Crystal record: Mo2P2O (R-3m)

Mo2P2O was built from Mo2As2O (R-3m; itself a randomly generated crystal) by replacing As by P.

Method
PBEsol: plane-wave DFT (VASP), gave the structure
LDA: plane-wave DFT (Quantum ESPRESSO), relaxed for itself

Computing times, on virtual CPUs of a shared server
Method | k-points | One run
PBEsol (VASP) | 10×10×10 | not given
LDA (Quantum ESPRESSO) | 10×10×10 | 2.5 min on 2 CPUs
r2SCAN (GPAW) | 10×10×10 | not given
One run is the wall time to compute the 5-atom cell from scratch, at fixed geometry with those k-points, plus any analysis of its bands, orbitals and charges, which differs between methods.

The density of states is a broadened average over interpolated bands, and can be 20% or more from the value at the Fermi level itself. The formation energy's elemental references include orthorhombic P.

Structure
The crystal is trigonal (R-3m). Its primitive cell in extended XYZ format, in Å:
5
Lattice="0 0 4.04 0 -3.4988 2.02 6.2624 1.1663 -2.02" pbc="T T T"
O 3.131 -1.166 2.02
P 4.988 0 0
P 1.275 -2.333 4.04
Mo 5.034 -1.166 2.02
Mo 1.229 -1.166 2.02

Properties
Formation energy (eV/atom): PBEsol gives −0.454, LDA gives −0.531
Volume per atom (Å³): PBEsol gives 17.70, LDA gives 17.34
Density of states within 0.4 eV of E_F (states/eV per atom): PBEsol gives 0.60, LDA gives 0.59

It has no band gap in PBEsol, and the states at the Fermi level are mainly Mo d. Local-orbital BLYP in the program SIESTA disagrees on the volume per atom, giving 19.35 Å³. The machine-learned potential SevenNet-l3i5 has no result, as its cell changes shape by over a third as it relaxes.

Stability
At 0 K, local-orbital BLYP in the program SIESTA finds it unstable, with imaginary vibration at the zone centre (down to 63i cm⁻¹).